Relaxed structures: I4/mmm Ba2SnO4(001) on Fd-3m Si(100)

4 cells of Ba2SnO4(001) on 5 of Si(100), with [100] along [01-3]; the film is strained by +3.6% and +3.6% in the plane and −2.2% along its normal. The learned potential PET-MAD placed the film on the substrate, for up to three pairs of terminations. DFT then relaxed up to 6 Å on each side of the interface, with the rest of the substrate held and the rest of the film rigid, and the same atoms of each slab alone.

The interface (24 Ba, 10 H, 48 O, 85 Si and 12 Sn atoms), relaxed in r2SCAN+rVV10:
179
Lattice="3.8403 7.6806 0 -7.6806 3.8403 0 0 0 56" pbc="T T F"
H -1.918 1.659 6.819
H -5.758 5.5 6.819
H -1.918 5.5 6.819
H 1.923 5.5 6.819
H -1.918 9.34 6.819
H -5.766 3.691 7.969
H -1.926 3.691 7.969
H -5.766 7.531 7.969
H -1.926 7.531 7.969
H 1.915 7.531 7.969
Si -1.92 2.223 8.192
Si -5.761 6.063 8.192
Si -1.92 6.063 8.192
Si 1.92 6.063 8.192
Si -1.92 9.904 8.192
Si -0.001 1.895 9.483
Si -3.842 5.736 9.483
Si -0.001 5.736 9.483
Si -3.842 9.576 9.483
Si -0.001 9.576 9.483
Si -3.84 3.818 10.84
Si 0 3.818 10.84
Si -3.84 7.658 10.84
Si 0 7.658 10.84
Si -3.84 11.498 10.84
Si -5.761 3.842 12.196
Si -1.921 3.842 12.196
Si 1.92 3.842 12.196
Si -1.921 7.683 12.196
Si 1.92 7.683 12.196
Si -1.92 1.92 13.551
Si -5.76 5.76 13.551
Si -1.92 5.76 13.551
Si 1.92 5.76 13.551
Si -1.92 9.601 13.551
Si -3.84 1.92 14.908
Si 0 1.92 14.908
Si -3.84 5.76 14.908
Si 0 5.76 14.908
Si -3.84 9.601 14.908
Si 0 0 16.266
Si -3.84 3.84 16.266
Si 0 3.84 16.266
Si -3.84 7.681 16.266
Si 0 7.681 16.266
Si -5.76 3.84 17.624
Si -1.92 3.84 17.624
Si 1.92 3.84 17.624
Si -1.92 7.681 17.624
Si 1.92 7.681 17.624
Si -1.92 1.92 18.982
Si -5.76 5.76 18.982
Si -1.92 5.76 18.982
Si 1.92 5.76 18.982
Si -1.92 9.601 18.982
Si -3.84 1.92 20.339
Si 0 1.92 20.339
Si -3.84 5.76 20.339
Si 0 5.76 20.339
Si -3.84 9.601 20.339
Si 0 0 21.697
Si -3.84 3.84 21.697
Si 0 3.84 21.697
Si -3.84 7.681 21.697
Si 0 7.681 21.697
Si -5.76 3.84 23.055
Si -1.92 3.84 23.055
Si 1.92 3.84 23.055
Si -1.92 7.681 23.055
Si 1.92 7.681 23.055
Si -1.92 1.92 24.413
Si -5.76 5.76 24.413
Si -1.92 5.76 24.413
Si 1.92 5.76 24.413
Si -1.92 9.601 24.413
Si -0.006 1.919 25.779
Si -0.017 5.73 25.79
Si -3.835 5.801 25.759
Si -0.005 9.543 25.771
Si -3.817 9.664 25.757
Si -3.856 3.83 27.039
Si -3.762 7.763 27.089
Si -0.057 3.813 27.176
Si -7.607 3.869 27.177
Si -0.046 7.62 27.206
Si -5.692 7.691 28.349
Si -2.035 3.838 28.522
Si -5.66 3.855 28.534
Si 2.001 7.57 28.52
Si -1.96 7.627 28.646
Si -2.8 1.792 29.378
Si 1.153 5.692 29.468
Si -5.121 5.863 29.641
Si -2.758 5.7 29.882
Si -1.314 9.594 29.888
O -2.402 5.582 31.494
O -1.706 9.657 31.496
Ba -4.328 8.656 32.057
Ba -1.876 2.977 32.241
Ba -0.116 6.711 32.229
O 0.633 3.873 32.303
Ba -6.263 4.657 32.297
O 2.742 7.548 32.285
O -4.082 3.818 33.984
O -4.986 6.682 34.078
O -2.16 7.666 34.075
O 0.688 8.66 34.101
Sn -3.114 5.748 34.248
Sn -1.205 9.574 34.249
O -0.241 1.887 34.3
Sn 0.741 3.821 34.263
O -1.235 4.809 34.326
O 1.681 5.735 34.305
Sn 2.628 7.643 34.254
O -3.081 10.5 34.331
Ba -2.176 2.824 36.081
Ba -5.979 4.805 36.092
Ba -0.218 6.725 36.088
Ba -4.09 8.591 36.07
O 0.823 3.762 36.279
O -3.225 5.758 36.275
O 2.543 7.694 36.276
O -1.092 9.559 36.276
O -2.156 2.853 38.683
O -5.996 4.773 38.683
O -0.235 6.693 38.683
O -4.076 8.613 38.683
Ba 0.724 3.816 38.841
Ba -3.116 5.736 38.841
Ba 2.645 7.656 38.841
Ba -1.196 9.576 38.841
O -0.235 1.895 40.72
Sn -2.155 2.854 40.719
O -4.076 3.815 40.72
Sn -5.996 4.775 40.719
O -1.195 4.774 40.72
O 1.685 5.735 40.72
O -5.036 6.695 40.72
Sn -0.235 6.695 40.719
O -2.156 7.655 40.72
Sn -4.076 8.615 40.719
O 0.725 8.615 40.72
O -3.115 10.535 40.72
Ba 0.725 3.816 42.597
Ba -3.115 5.736 42.597
Ba 2.645 7.657 42.597
Ba -1.195 9.577 42.597
O -2.156 2.854 42.757
O -5.996 4.774 42.757
O -0.236 6.694 42.757
O -4.076 8.614 42.757
O 0.724 3.819 45.166
O -3.116 5.739 45.166
O 2.644 7.66 45.166
O -1.196 9.58 45.166
Ba -2.161 2.856 45.325
Ba -6.001 4.776 45.325
Ba -0.241 6.696 45.325
Ba -4.081 8.616 45.325
O -0.238 1.9 47.201
O -4.078 3.82 47.201
Sn 0.725 3.819 47.203
O -1.199 4.775 47.2
Sn -3.115 5.739 47.203
O 1.682 5.74 47.201
O -5.039 6.695 47.2
O -2.158 7.66 47.201
Sn 2.645 7.659 47.203
O 0.721 8.616 47.2
Sn -1.195 9.58 47.203
O -3.119 10.536 47.2
Ba -2.154 2.858 49.067
Ba -5.994 4.778 49.067
Ba -0.233 6.699 49.067
Ba -4.074 8.619 49.067
O 0.721 3.816 49.213
O -3.119 5.736 49.213
O 2.641 7.656 49.213
O -1.199 9.576 49.213

The strained slab of I4/mmm Ba2SnO4(001) alone (24 Ba, 48 O and 12 Sn atoms), relaxed in r2SCAN+rVV10:
84
Lattice="3.8403 7.6806 0 -7.6806 3.8403 0 0 0 30.24" pbc="T T F"
O 0.629 3.63 6.626
O -2.997 5.905 6.626
O 2.764 7.82 6.626
O -1.292 9.39 6.626
Ba -2.044 2.812 6.778
Ba -6.085 4.813 6.777
Ba -0.324 6.734 6.777
Ba -3.963 8.573 6.777
O -4.064 3.809 8.493
O 1.696 5.729 8.496
Sn 0.738 3.814 8.624
O -1.184 4.769 8.639
Sn -3.107 5.725 8.624
O -5.024 6.689 8.616
Sn 2.653 7.645 8.624
O 0.736 8.609 8.614
Sn -1.181 9.575 8.624
O -3.104 10.529 8.641
O -0.225 1.888 8.764
O -2.144 7.649 8.767
Ba -2.179 2.862 10.508
Ba -5.951 4.757 10.508
Ba -0.19 6.676 10.508
Ba -4.1 8.622 10.508
O 0.799 3.907 10.657
O -3.168 5.627 10.656
O 2.593 7.548 10.657
O -1.118 9.67 10.657
O -2.143 2.846 13.08
O -5.983 4.766 13.08
O -0.223 6.686 13.08
O -4.063 8.606 13.08
Ba 0.737 3.809 13.237
Ba -3.103 5.729 13.237
Ba 2.657 7.649 13.237
Ba -1.183 9.569 13.237
O -0.223 1.888 15.116
Sn -2.143 2.847 15.116
O -4.063 3.808 15.116
Sn -5.983 4.768 15.116
O -1.182 4.767 15.117
O 1.698 5.728 15.116
O -5.023 6.687 15.117
Sn -0.222 6.688 15.116
O -2.143 7.648 15.116
Sn -4.063 8.608 15.116
O 0.738 8.607 15.117
O -3.103 10.528 15.117
Ba 0.738 3.809 16.993
Ba -3.102 5.729 16.993
Ba 2.658 7.649 16.993
Ba -1.182 9.569 16.993
O -2.143 2.846 17.153
O -5.983 4.766 17.153
O -0.223 6.687 17.153
O -4.063 8.607 17.153
O 0.737 3.812 19.563
O -3.103 5.732 19.563
O 2.657 7.652 19.563
O -1.183 9.573 19.563
Ba -2.148 2.848 19.722
Ba -5.988 4.768 19.722
Ba -0.228 6.689 19.722
Ba -4.068 8.609 19.722
O -0.225 1.893 21.598
O -4.065 3.813 21.598
Sn 0.738 3.812 21.6
O -1.186 4.768 21.597
Sn -3.103 5.732 21.6
O 1.695 5.733 21.598
O -5.026 6.688 21.597
O -2.145 7.653 21.598
Sn 2.658 7.652 21.6
O 0.734 8.608 21.597
Sn -1.182 9.572 21.6
O -3.106 10.528 21.597
Ba -2.141 2.851 23.464
Ba -5.981 4.771 23.464
Ba -0.221 6.691 23.464
Ba -4.061 8.611 23.464
O 0.734 3.808 23.609
O -3.106 5.729 23.609
O 2.654 7.649 23.609
O -1.186 9.569 23.609
